Relaxed structures from a DFT study of self-trapped holes (a peroxide at charge +2) in amorphous In-Ga oxide (In:Ga = 1:1)

They can include metastable forms and reference structures, such as a clean host or a free molecule. Learned potentials proposed many of the starting structures, and made any amorphous part.

A periodic cell (Ga36In36O108, charge +2), relaxed in r2SCAN:
180
Lattice="13.1988 0 0 0 13.1988 0 0 0 13.1988" pbc="T T T"
Ga 7.351 12.254 0.101
In 12.33 9.704 0.203
Ga 5.105 4.895 0.304
In 7.066 7.523 0.266
In 4.834 9.935 0.265
O 0.701 3.773 0.441
Ga 10.462 12.994 0.401
Ga 6.176 1.815 0.499
O 9.081 6.904 0.613
O 1.925 6.244 0.764
O 2.994 8.981 0.753
O 11.772 11.762 0.873
O 4.489 1.194 1.058
O 1.54 11.879 1.083
O 11.083 3.457 1.177
In 12.523 5.048 1.246
O 12.976 1.154 1.315
In 9.066 2.986 1.348
O 6.589 9.215 1.41
O 3.71 4.156 1.494
O 5.971 5.993 1.531
O 9.584 0.935 1.571
O 4.05 11.168 1.694
Ga 13.178 12.572 1.739
O 0.532 9.409 1.806
O 12.032 6.907 1.875
Ga 10.243 7.502 1.901
O 10.702 9.282 1.864
Ga 2.307 10.294 1.927
O 6.934 12.477 1.878
O 7.143 2.231 1.954
Ga 12.027 2.352 2.333
Ga 3.805 2.517 2.358
In 2.82 5.948 2.603
O 8.373 4.231 2.919
Ga 13.176 8.016 2.902
O 12.994 3.79 3.064
In 5.3 11.907 3.097
In 8.337 0.234 3.203
O 2.342 1.801 3.209
Ga 7.011 9.168 3.155
Ga 5.898 6.245 3.386
O 13.01 12.339 3.529
Ga 6.869 3.166 3.611
O 1.112 6.745 3.572
O 9.873 6.888 3.603
O 4.262 7.094 3.561
O 5.033 2.574 3.738
In 10.665 10.277 3.676
O 9.994 12.258 3.694
O 11.37 1.619 3.819
O 2.453 10.123 3.786
Ga 1.309 3.224 3.858
O 7.122 7.493 3.867
Ga 9.392 5.181 4.066
O 5.688 10.04 4.101
O 2.612 4.487 4.151
O 8.574 9.712 4.166
O 12.489 9.044 4.29
O 7.891 1.867 4.543
O 6.128 4.767 4.533
Ga 11.502 13.04 4.463
O 6.98 12.409 4.644
O 4.286 12.907 4.617
In 0.696 10.826 4.72
In 4.001 8.893 4.772
In 2.54 0.785 5.137
O 10.584 4.241 5.066
In 8.799 7.8 5.263
O 0.862 2.292 5.428
In 4.293 3.744 5.45
O 11.65 11.103 5.489
In 11.963 2.678 5.58
In 1.384 6.206 5.582
O 8.502 5.787 5.691
In 7.561 10.714 5.806
O 2.574 7.946 5.876
O 1.445 12.463 5.902
Ga 5.626 12.985 5.859
O 11.505 0.574 6.143
O 0.042 4.64 6.318
Ga 7.753 1.864 6.408
Ga 6.897 5.208 6.522
In 12.189 9.074 6.513
O 3.292 2.17 6.586
O 5.485 6.699 6.634
O 10.297 8.362 6.556
O 5.998 1.347 6.698
Ga 9.761 4.356 6.731
O 2.919 5.032 6.663
O 5.004 9.495 6.69
O 0.839 10.107 6.732
O 8.11 3.581 6.833
O 7.681 8.817 6.894
O 5.522 4.092 7.119
O 0.218 7.388 7.069
O 9.09 11.307 7.227
O 6.331 11.779 7.216
In 1.598 3.371 7.29
In 11.078 12.125 7.314
O 11.024 3.083 7.425
Ga 6.039 8.198 7.549
Ga 1.901 8.704 7.464
Ga 1.917 11.717 7.509
O 3.806 12.585 7.469
O 8.738 0.937 7.668
Ga 4.015 6.118 7.676
Ga 4.711 10.924 7.876
O 10.302 5.589 7.982
In 12.377 5.732 7.97
O 2.941 10.247 8.149
In 9.438 9.36 8.238
In 4.556 1.21 8.304
O 11.515 10.244 8.305
Ga 10.25 1.792 8.426
O 7.312 5.618 8.389
O 2.92 7.415 8.445
In 7.86 12.389 8.703
O 1.012 4.834 8.828
O 11.307 0.348 8.919
Ga 5.872 4.23 8.964
O 1.251 2.171 9.071
Ga 8.907 6.139 9.066
O 1.053 12.169 9.1
O 4.594 5.533 9.342
O 4.563 2.923 9.404
O 5.848 8.078 9.37
O 1.058 9.055 9.407
O 9.356 7.811 9.624
O 6.243 0.35 9.668
O 8.233 10.487 9.73
O 12.461 6.787 9.833
In 1.434 6.906 9.774
O 4.992 10.732 9.752
Ga 1.6 0.559 9.913
In 12.819 10.515 9.979
O 9.705 2.481 10.055
O 3.47 0.613 10.2
O 7.012 3.49 10.246
Ga 0.893 3.691 10.27
In 2.882 9.815 10.266
O 8.896 13.056 10.454
Ga 10.742 0.053 10.654
In 7.809 1.607 10.7
In 6.603 9.499 10.671
O 9.122 5.441 10.834
In 4.755 6.821 10.927
O 11.189 11.483 10.88
O 12.49 3.14 11.038
In 4.904 12.484 11.05
O 2.828 7.876 11.243
In 4.062 2.564 11.348
O 1.058 5.502 11.382
In 10.556 3.8 11.458
In 9.497 10.436 11.524
O 2.101 3.107 11.608
Ga 7.601 4.562 11.599
Ga 12.669 6.513 11.637
O 1.015 0.313 11.677
In 9.729 7.316 11.775
O 3.26 11.228 11.801
O 0.53 10.551 11.894
O 8.135 8.795 11.992
O 10.962 8.975 11.981
O 6.48 5.884 12.134
O 11.149 0.907 12.248
O 3.839 5.264 12.207
O 5.434 8.409 12.169
O 6.158 11.237 12.289
Ga 1.635 11.914 12.43
O 6.951 0.714 12.492
O 8.698 3.373 12.532
O 11.338 5.603 12.471
In 0.054 1.96 12.603
O 0.192 7.911 12.57
O 5.676 3.281 12.71
Ga 2.099 4.713 12.783
O 3.924 0.961 12.885
Ga 1.976 7.838 12.973
O 9.099 11.8 13.077

A periodic cell (Ga36In36O108, charge +2), relaxed in HSE06:
180
Lattice="13.1988 0 0 0 13.1988 0 0 0 13.1988" pbc="T T T"
Ga 7.319 12.285 0.095
In 12.335 9.703 0.198
Ga 5.094 4.911 0.323
In 7.076 7.511 0.268
In 4.864 9.912 0.288
O 0.686 3.767 0.401
Ga 10.435 12.984 0.406
Ga 6.155 1.857 0.489
O 9.089 6.92 0.611
O 3.001 8.985 0.726
O 1.882 6.245 0.79
O 11.746 11.755 0.874
O 4.473 1.241 1.056
O 1.518 11.863 1.057
O 11.089 3.444 1.207
In 12.523 5.031 1.232
O 12.97 1.14 1.306
In 9.072 2.981 1.36
O 6.6 9.188 1.418
O 3.708 4.177 1.524
O 5.999 5.986 1.54
O 9.547 0.923 1.571
O 4.048 11.165 1.669
Ga 13.162 12.557 1.726
O 0.534 9.386 1.784
O 7.12 2.297 1.927
O 12.034 6.875 1.891
Ga 10.252 7.489 1.909
O 10.719 9.262 1.892
Ga 2.304 10.288 1.898
O 6.91 12.491 1.88
Ga 12.061 2.352 2.342
Ga 3.801 2.538 2.384
In 2.8 5.944 2.616
Ga 13.174 8.009 2.899
O 13.034 3.786 3.042
O 8.415 4.196 2.958
In 5.278 11.899 3.087
In 8.327 0.203 3.206
Ga 6.996 9.162 3.171
O 2.35 1.821 3.255
Ga 5.899 6.244 3.39
O 4.257 7.083 3.549
O 12.993 12.3 3.512
Ga 6.874 3.165 3.614
O 1.12 6.762 3.595
O 9.858 6.879 3.605
In 10.663 10.27 3.678
O 9.99 12.246 3.685
O 11.412 1.6 3.819
O 5.029 2.603 3.757
O 2.447 10.117 3.758
Ga 1.311 3.238 3.907
O 7.105 7.499 3.895
Ga 9.417 5.17 4.091
O 5.637 10.029 4.053
O 2.615 4.499 4.177
O 8.564 9.707 4.176
O 12.503 9.056 4.281
O 7.862 1.827 4.531
O 6.142 4.771 4.538
Ga 11.502 13.015 4.453
O 6.989 12.364 4.648
O 4.308 12.917 4.609
In 3.984 8.886 4.749
In 0.711 10.822 4.703
O 10.618 4.234 5.084
In 2.569 0.797 5.152
In 8.797 7.795 5.265
O 0.847 2.312 5.468
In 4.303 3.761 5.467
O 11.628 11.094 5.483
In 11.948 2.629 5.599
In 1.399 6.221 5.596
O 8.524 5.79 5.707
In 7.611 10.72 5.827
O 2.578 7.956 5.878
O 1.481 12.459 5.87
Ga 5.644 12.96 5.854
O 11.5 0.542 6.132
O 0.072 4.684 6.339
Ga 7.75 1.854 6.4
Ga 6.917 5.195 6.53
O 10.293 8.389 6.543
In 12.186 9.089 6.492
O 3.291 2.186 6.587
O 6.005 1.316 6.7
Ga 9.785 4.344 6.74
O 2.938 5.037 6.682
O 5.498 6.681 6.668
O 4.999 9.485 6.675
O 0.839 10.121 6.712
O 8.133 3.569 6.787
O 7.687 8.825 6.895
O 5.549 4.073 7.126
O 0.218 7.422 7.063
O 6.341 11.757 7.214
In 1.598 3.398 7.299
O 9.098 11.308 7.255
In 11.077 12.117 7.314
O 11.011 3.043 7.423
Ga 6.042 8.204 7.538
Ga 1.889 8.71 7.457
Ga 1.915 11.72 7.491
O 3.82 12.584 7.465
O 8.718 0.934 7.675
Ga 4.024 6.121 7.704
Ga 4.709 10.912 7.855
O 10.335 5.567 7.995
In 12.402 5.768 7.971
O 2.935 10.253 8.134
In 9.45 9.359 8.244
In 4.568 1.206 8.292
O 11.526 10.245 8.288
Ga 10.226 1.778 8.444
O 7.346 5.583 8.391
O 2.905 7.414 8.443
In 7.853 12.379 8.712
O 1.008 4.846 8.843
O 11.281 0.333 8.92
Ga 5.886 4.225 8.974
O 1.261 2.192 9.074
Ga 8.932 6.136 9.06
O 1.04 12.196 9.066
O 4.612 2.89 9.421
O 4.61 5.527 9.363
O 5.855 8.069 9.361
O 1.062 9.075 9.405
O 9.374 7.809 9.613
O 6.233 0.323 9.673
O 8.23 10.48 9.741
O 4.99 10.701 9.732
O 12.482 6.807 9.832
In 1.438 6.923 9.784
Ga 1.597 0.57 9.894
In 12.818 10.527 9.959
O 9.695 2.484 10.067
O 3.469 0.608 10.188
In 2.891 9.801 10.24
O 7.03 3.493 10.264
Ga 0.896 3.703 10.281
O 8.877 13.073 10.439
Ga 10.72 0.022 10.652
In 7.79 1.604 10.69
In 6.606 9.48 10.657
O 9.134 5.454 10.832
O 11.145 11.447 10.835
In 4.762 6.823 10.941
O 12.489 3.147 11.047
In 4.879 12.44 11.003
O 2.834 7.888 11.231
In 4.052 2.509 11.34
In 10.554 3.815 11.442
O 1.06 5.527 11.384
In 9.482 10.418 11.545
O 2.146 3.168 11.588
Ga 7.619 4.573 11.606
Ga 12.673 6.529 11.636
O 1.02 0.343 11.662
O 3.21 11.245 11.731
In 9.723 7.316 11.779
O 0.465 10.597 11.883
O 8.128 8.781 11.979
O 10.936 8.967 12.028
O 6.494 5.889 12.138
O 11.144 0.865 12.243
O 5.447 8.417 12.162
O 3.826 5.381 12.28
O 6.122 11.259 12.295
Ga 1.611 11.925 12.404
O 6.951 0.754 12.5
O 11.348 5.604 12.457
O 0.206 7.93 12.548
In 0.019 1.948 12.6
O 8.727 3.419 12.557
O 5.621 3.301 12.693
Ga 2.096 4.734 12.781
O 3.894 0.989 12.935
Ga 1.984 7.822 12.97
O 9.063 11.81 13.058

A periodic cell (Ga36In36O108, charge +1, net moment 1 μB), relaxed in r2SCAN:
180
Lattice="13.1988 0 0 0 13.1988 0 0 0 13.1988" pbc="T T T"
O 6.298 3.543 0.037
Ga 7.428 12.26 0.1
In 12.35 9.664 0.196
In 4.851 10.036 0.248
In 7.016 7.565 0.26
O 0.652 3.814 0.439
Ga 10.479 12.964 0.378
Ga 6.109 1.745 0.486
Ga 5.078 4.841 0.459
O 2.308 6.195 0.638
O 9.026 6.91 0.628
O 3.001 9.042 0.698
O 11.792 11.728 0.842
O 1.515 11.891 1.034
O 10.98 3.459 1.229
O 12.953 1.166 1.293
In 8.953 2.883 1.288
In 12.402 5.002 1.262
O 6.569 9.259 1.384
O 5.85 6.153 1.535
O 9.738 0.912 1.617
O 4.699 1.096 1.556
O 3.844 4.122 1.74
O 4.017 11.227 1.665
Ga 13.163 12.581 1.715
O 0.525 9.42 1.806
O 12 6.899 1.854
Ga 10.204 7.496 1.903
O 10.693 9.268 1.86
Ga 2.302 10.322 1.892
O 7.045 12.277 1.899
O 7.185 1.98 2.099
Ga 11.916 2.301 2.318
Ga 3.907 2.456 2.541
In 2.848 5.919 2.618
O 8.319 4.207 2.88
Ga 13.159 8.008 2.871
O 12.931 3.74 3.05
In 5.281 12.038 3.026
Ga 6.962 9.248 3.141
In 8.317 0.266 3.186
O 2.341 1.825 3.263
Ga 5.878 6.284 3.407
O 1.102 6.728 3.501
O 12.961 12.322 3.5
O 9.827 6.855 3.589
O 4.227 7.092 3.635
In 10.651 10.29 3.65
Ga 6.902 3.113 3.652
O 11.349 1.596 3.85
Ga 1.26 3.224 3.85
O 2.422 10.145 3.751
O 9.939 12.25 3.771
O 7.081 7.565 3.862
O 5.088 2.549 3.955
O 5.617 10.119 4.035
Ga 9.335 5.144 4.053
O 8.563 9.734 4.143
O 2.53 4.512 4.21
O 12.473 9.018 4.269
O 6.131 4.801 4.539
Ga 11.476 13.027 4.479
O 7.99 1.891 4.605
O 4.25 12.947 4.57
In 3.977 8.942 4.737
In 0.665 10.813 4.685
O 6.939 12.466 4.658
O 10.538 4.238 5.073
In 2.513 0.788 5.153
In 8.765 7.81 5.232
O 0.82 2.301 5.435
In 4.271 3.778 5.493
In 1.39 6.207 5.545
O 11.656 11.075 5.481
In 11.929 2.674 5.576
O 8.486 5.792 5.702
O 2.535 7.977 5.83
In 7.656 10.816 5.776
O 1.41 12.453 5.875
Ga 5.542 12.958 5.884
O 11.544 0.545 6.161
O 0.015 4.677 6.301
Ga 7.742 1.852 6.428
Ga 6.889 5.208 6.53
O 10.286 8.318 6.538
In 12.173 9.051 6.478
O 3.251 2.18 6.587
O 5.991 1.329 6.704
O 2.907 5.053 6.69
O 5.514 6.718 6.652
O 4.957 9.506 6.661
O 0.832 10.092 6.713
Ga 9.735 4.351 6.752
O 8.078 3.58 6.873
O 7.684 8.873 6.851
O 5.489 4.147 7.15
O 0.22 7.394 7.058
O 9.139 11.309 7.238
O 6.376 11.751 7.229
In 1.557 3.378 7.262
In 11.119 12.111 7.332
O 3.891 12.581 7.3
O 11.005 3.068 7.413
Ga 1.91 8.696 7.447
Ga 6.046 8.259 7.495
Ga 1.848 11.668 7.462
O 8.752 0.905 7.642
Ga 4.058 6.099 7.68
Ga 4.717 10.938 7.849
In 12.352 5.766 7.956
O 10.275 5.548 8.052
O 2.935 10.284 8.139
In 9.43 9.335 8.22
In 4.528 1.215 8.254
O 11.527 10.196 8.28
Ga 10.227 1.781 8.424
O 7.279 5.565 8.437
O 2.96 7.423 8.411
In 7.863 12.411 8.706
O 0.981 4.825 8.812
O 11.318 0.362 8.925
O 1.096 2.15 8.994
Ga 5.869 4.227 9.008
O 0.945 12.147 9.018
Ga 8.857 6.11 9.128
O 4.435 2.982 9.259
O 5.916 8.167 9.329
O 4.581 5.548 9.388
O 1.119 9.023 9.407
O 9.367 7.79 9.621
O 6.256 0.394 9.683
In 1.493 6.856 9.746
O 8.273 10.499 9.718
O 4.975 10.786 9.736
Ga 1.501 0.541 9.828
O 12.515 6.807 9.829
In 12.839 10.453 9.938
O 3.358 0.562 9.973
O 9.593 2.571 9.96
Ga 0.775 3.643 10.21
In 2.94 9.807 10.255
O 8.919 13.074 10.429
O 6.775 3.442 10.451
Ga 10.759 13.189 10.638
In 6.613 9.622 10.67
In 7.824 1.617 10.773
In 4.911 6.928 10.833
O 11.205 11.421 10.829
O 8.971 5.443 10.899
O 12.388 3.159 11.021
In 4.845 12.606 11.031
In 3.93 2.675 11.188
O 2.914 7.808 11.206
In 10.481 3.883 11.353
O 1.085 5.476 11.359
In 9.54 10.373 11.516
O 0.967 0.271 11.617
O 1.899 2.944 11.558
Ga 12.701 6.522 11.635
Ga 7.435 4.472 11.841
In 9.695 7.276 11.798
O 3.241 11.27 11.77
O 0.526 10.483 11.862
O 8.13 8.803 11.978
O 10.994 8.899 11.989
O 6.39 5.986 12.105
O 5.419 8.538 12.112
O 11.177 0.853 12.214
O 3.889 4.625 12.209
O 6.17 11.347 12.255
O 4.738 1.177 12.364
O 11.318 5.643 12.423
Ga 1.581 11.882 12.379
O 8.808 3.359 12.492
In 0.004 1.947 12.557
O 0.273 7.841 12.64
O 7.387 0.828 12.717
Ga 2.062 4.626 12.736
Ga 2.079 7.81 12.942
O 9.16 11.736 13.056

A periodic cell (Ga36In36O108, charge +1, net moment 1 μB), relaxed in HSE06:
180
Lattice="13.1988 0 0 0 13.1988 0 0 0 13.1988" pbc="T T T"
O 6.276 3.561 0.012
Ga 7.404 12.28 0.09
In 12.353 9.662 0.197
In 7.022 7.562 0.255
In 4.872 10.026 0.267
O 0.632 3.816 0.417
Ga 10.457 12.951 0.378
Ga 6.105 1.771 0.457
Ga 5.062 4.844 0.472
O 2.302 6.204 0.649
O 9.029 6.932 0.629
O 3.007 9.055 0.676
O 11.771 11.72 0.846
O 1.499 11.877 1.015
In 12.387 4.991 1.246
O 12.962 1.155 1.274
In 8.969 2.868 1.315
O 10.993 3.44 1.266
O 6.579 9.241 1.392
O 4.651 1.161 1.504
O 5.86 6.149 1.532
O 9.686 0.883 1.609
O 4.018 11.226 1.655
Ga 13.152 12.569 1.701
O 3.834 4.151 1.764
O 0.526 9.4 1.793
O 12.003 6.873 1.868
Ga 10.21 7.483 1.915
O 10.706 9.249 1.891
Ga 2.301 10.32 1.874
O 6.997 12.302 1.887
O 7.164 1.999 2.079
Ga 11.984 2.311 2.328
Ga 3.884 2.493 2.568
In 2.833 5.926 2.632
O 8.347 4.176 2.913
Ga 13.156 8.002 2.871
O 12.978 3.748 3.037
In 5.273 11.979 3.052
In 8.285 0.243 3.176
Ga 6.959 9.223 3.153
O 2.341 1.844 3.316
Ga 5.879 6.275 3.407
O 1.113 6.747 3.524
O 12.945 12.289 3.482
O 9.823 6.838 3.595
O 4.228 7.086 3.629
Ga 6.902 3.103 3.65
O 2.416 10.136 3.734
In 10.636 10.286 3.652
O 11.397 1.573 3.835
O 9.921 12.24 3.76
Ga 1.262 3.241 3.913
O 7.086 7.548 3.869
O 5.082 2.58 3.955
O 5.581 10.071 4.006
Ga 9.355 5.127 4.076
O 2.539 4.526 4.233
O 8.553 9.723 4.155
O 12.483 9.025 4.265
O 6.145 4.806 4.545
O 4.279 12.983 4.538
Ga 11.465 13.002 4.459
O 7.968 1.852 4.59
In 3.96 8.927 4.734
In 0.666 10.805 4.658
O 6.928 12.413 4.662
O 10.563 4.215 5.088
In 2.553 0.788 5.182
In 8.764 7.799 5.236
O 0.8 2.318 5.48
In 4.288 3.788 5.512
O 11.636 11.064 5.468
In 11.908 2.61 5.596
In 1.403 6.219 5.559
O 8.509 5.791 5.714
O 2.535 7.982 5.842
In 7.692 10.817 5.797
O 1.446 12.439 5.854
Ga 5.54 12.949 5.898
O 11.532 0.509 6.142
O 0.048 4.726 6.325
Ga 7.751 1.846 6.42
Ga 6.91 5.202 6.537
O 10.276 8.333 6.533
In 12.157 9.053 6.457
O 3.25 2.202 6.591
O 6.012 1.325 6.7
O 2.926 5.061 6.707
O 5.528 6.717 6.681
O 4.945 9.508 6.662
O 0.812 10.087 6.687
O 8.105 3.573 6.841
Ga 9.763 4.34 6.763
O 7.689 8.873 6.848
O 0.22 7.429 7.06
O 5.513 4.142 7.159
O 6.416 11.721 7.243
O 4 12.622 7.237
In 1.558 3.403 7.271
O 9.154 11.299 7.257
In 11.112 12.101 7.332
O 10.996 3.029 7.417
Ga 6.048 8.276 7.49
Ga 1.895 8.697 7.452
Ga 1.741 11.627 7.45
O 8.742 0.902 7.648
Ga 4.068 6.109 7.696
Ga 4.715 10.959 7.83
In 12.382 5.8 7.966
O 10.315 5.531 8.06
O 2.918 10.333 8.107
In 9.435 9.333 8.226
In 4.561 1.226 8.255
O 11.54 10.195 8.265
Ga 10.206 1.768 8.45
O 7.316 5.551 8.434
O 2.953 7.429 8.414
In 7.859 12.4 8.709
O 0.981 4.833 8.832
O 11.293 0.342 8.923
O 1.086 2.162 8.987
Ga 5.888 4.235 9.016
O 0.893 12.166 8.998
Ga 8.889 6.107 9.125
O 4.482 2.969 9.292
O 5.923 8.186 9.326
O 4.606 5.561 9.397
O 1.141 9.055 9.407
O 9.395 7.787 9.611
O 6.248 0.379 9.686
O 8.27 10.492 9.728
O 4.955 10.785 9.724
Ga 1.499 0.55 9.807
O 12.552 6.835 9.832
In 1.51 6.872 9.766
O 3.35 0.548 9.926
In 12.827 10.453 9.935
O 9.59 2.555 9.991
Ga 0.759 3.639 10.21
In 2.965 9.818 10.226
O 6.826 3.457 10.443
O 8.903 13.081 10.412
Ga 10.737 13.161 10.636
In 7.795 1.604 10.747
In 6.604 9.641 10.667
In 4.94 6.953 10.822
O 11.163 11.388 10.794
O 8.993 5.453 10.897
O 12.376 3.168 11.037
In 4.817 12.621 11.03
In 3.913 2.684 11.198
O 2.934 7.822 11.198
In 10.469 3.885 11.364
O 1.092 5.496 11.365
O 1.888 2.952 11.546
In 9.526 10.354 11.532
O 0.969 0.283 11.597
Ga 12.708 6.533 11.636
O 3.202 11.287 11.721
In 9.689 7.274 11.804
Ga 7.438 4.479 11.854
O 0.467 10.514 11.86
O 8.12 8.791 11.961
O 10.972 8.892 12.033
O 6.4 6.003 12.093
O 5.427 8.554 12.11
O 11.177 0.813 12.209
O 3.871 4.61 12.234
O 6.142 11.359 12.256
O 4.713 1.189 12.357
O 11.331 5.648 12.417
Ga 1.56 11.886 12.358
In -0.001 1.938 12.543
O 8.825 3.424 12.549
O 0.288 7.857 12.623
O 7.372 0.842 12.695
Ga 2.048 4.635 12.738
Ga 2.09 7.809 12.935
O 9.13 11.737 13.04

A periodic cell (Ga36In36O108, charge +1, net moment 1 μB), relaxed in HSE06:
180
Lattice="13.1988 0 0 0 13.1988 0 0 0 13.1988" pbc="T T T"
O 6.277 3.562 0.009
Ga 7.407 12.28 0.091
In 12.353 9.663 0.198
In 7.021 7.565 0.253
In 4.872 10.031 0.265
Ga 6.093 1.769 0.432
O 0.634 3.819 0.418
Ga 10.457 12.952 0.378
Ga 5.064 4.846 0.468
O 2.31 6.204 0.649
O 9.029 6.933 0.628
O 3.008 9.058 0.676
O 11.77 11.721 0.848
O 1.499 11.88 1.015
In 12.383 4.989 1.245
O 12.96 1.156 1.274
In 8.96 2.864 1.311
O 10.987 3.439 1.265
O 6.578 9.243 1.391
O 5.859 6.15 1.531
O 9.683 0.883 1.609
O 4.692 1.153 1.576
O 4.018 11.233 1.653
Ga 13.151 12.571 1.701
O 3.84 4.146 1.765
O 0.527 9.401 1.794
O 12.003 6.872 1.868
Ga 10.21 7.483 1.913
O 10.707 9.248 1.891
Ga 2.302 10.322 1.874
O 7.001 12.296 1.887
O 7.148 1.999 2.075
Ga 11.978 2.311 2.328
Ga 3.881 2.508 2.596
In 2.834 5.926 2.632
O 8.346 4.173 2.91
Ga 13.157 8.002 2.87
O 12.974 3.746 3.037
In 5.273 11.981 3.053
In 8.284 0.241 3.175
Ga 6.959 9.225 3.151
O 2.338 1.842 3.319
Ga 5.879 6.277 3.406
O 1.113 6.746 3.524
O 12.945 12.289 3.482
O 9.821 6.836 3.592
O 4.227 7.086 3.63
Ga 6.902 3.103 3.65
O 2.417 10.139 3.733
In 10.637 10.286 3.65
O 11.394 1.571 3.835
O 9.921 12.238 3.76
Ga 1.257 3.24 3.915
O 7.086 7.55 3.867
O 5.084 2.578 3.974
O 5.581 10.072 4.005
Ga 9.355 5.125 4.074
O 2.541 4.52 4.229
O 8.553 9.723 4.153
O 12.484 9.024 4.265
O 6.145 4.807 4.543
O 4.278 12.984 4.539
Ga 11.464 13 4.46
O 7.97 1.852 4.587
In 3.961 8.928 4.734
In 0.666 10.804 4.657
O 6.928 12.414 4.661
O 10.564 4.214 5.086
In 2.555 0.787 5.188
In 8.764 7.799 5.233
O 0.798 2.318 5.482
In 4.287 3.793 5.521
O 11.637 11.064 5.468
In 11.905 2.607 5.595
In 1.402 6.222 5.56
O 8.51 5.791 5.712
O 2.534 7.985 5.842
In 7.694 10.818 5.795
O 1.444 12.439 5.856
Ga 5.54 12.95 5.899
O 11.533 0.508 6.142
O 0.05 4.728 6.325
Ga 7.753 1.847 6.418
Ga 6.913 5.203 6.538
O 10.275 8.333 6.531
In 12.156 9.053 6.457
O 3.248 2.205 6.594
O 6.014 1.327 6.698
O 2.926 5.065 6.706
O 5.529 6.719 6.681
O 4.943 9.51 6.663
O 0.809 10.086 6.687
O 8.107 3.575 6.839
Ga 9.765 4.341 6.761
O 7.689 8.874 6.845
O 0.22 7.431 7.061
O 5.517 4.144 7.16
O 6.418 11.72 7.241
O 4.005 12.627 7.234
In 1.556 3.404 7.272
O 9.155 11.3 7.255
In 11.114 12.101 7.334
O 10.998 3.03 7.417
Ga 6.048 8.279 7.489
Ga 1.895 8.7 7.452
Ga 1.732 11.625 7.452
O 8.744 0.903 7.645
Ga 4.068 6.114 7.696
Ga 4.714 10.962 7.83
In 12.384 5.802 7.967
O 10.317 5.533 8.059
O 2.916 10.338 8.107
In 9.434 9.333 8.225
In 4.564 1.228 8.256
O 11.54 10.194 8.266
Ga 10.207 1.769 8.449
O 7.317 5.554 8.433
O 2.953 7.432 8.415
In 7.86 12.401 8.706
O 0.982 4.835 8.833
O 11.293 0.343 8.924
O 1.082 2.164 8.986
Ga 5.886 4.237 9.017
O 0.887 12.167 8.999
Ga 8.89 6.108 9.124
O 4.479 2.972 9.291
O 5.923 8.189 9.325
O 4.607 5.565 9.396
O 1.142 9.058 9.408
O 9.398 7.788 9.61
O 6.252 0.381 9.679
O 8.271 10.493 9.726
O 4.954 10.79 9.724
Ga 1.496 0.551 9.806
O 12.553 6.836 9.834
In 1.511 6.875 9.768
O 3.347 0.547 9.92
In 12.826 10.452 9.937
O 9.59 2.555 9.99
Ga 0.76 3.64 10.21
In 2.966 9.823 10.226
O 6.828 3.458 10.44
O 8.904 13.081 10.41
Ga 10.738 13.163 10.636
In 7.794 1.604 10.743
In 6.603 9.646 10.666
In 4.94 6.957 10.821
O 11.164 11.39 10.795
O 8.994 5.455 10.896
O 12.376 3.17 11.039
In 4.819 12.633 11.034
In 3.915 2.677 11.198
O 2.935 7.824 11.198
In 10.469 3.885 11.363
O 1.093 5.498 11.366
O 1.888 2.951 11.546
In 9.526 10.354 11.53
O 0.969 0.284 11.597
Ga 12.709 6.534 11.638
O 3.204 11.29 11.723
Ga 7.439 4.481 11.85
In 9.69 7.276 11.802
O 0.468 10.515 11.861
O 8.121 8.792 11.959
O 10.974 8.893 12.031
O 6.399 6.004 12.093
O 5.428 8.557 12.109
O 11.177 0.814 12.21
O 3.871 4.608 12.233
O 6.144 11.362 12.255
O 4.719 1.188 12.351
O 11.331 5.649 12.418
Ga 1.56 11.887 12.358
In 0 1.94 12.544
O 8.824 3.427 12.547
O 0.29 7.857 12.627
O 7.382 0.843 12.696
Ga 2.05 4.635 12.737
Ga 2.093 7.81 12.936
O 9.132 11.736 13.04
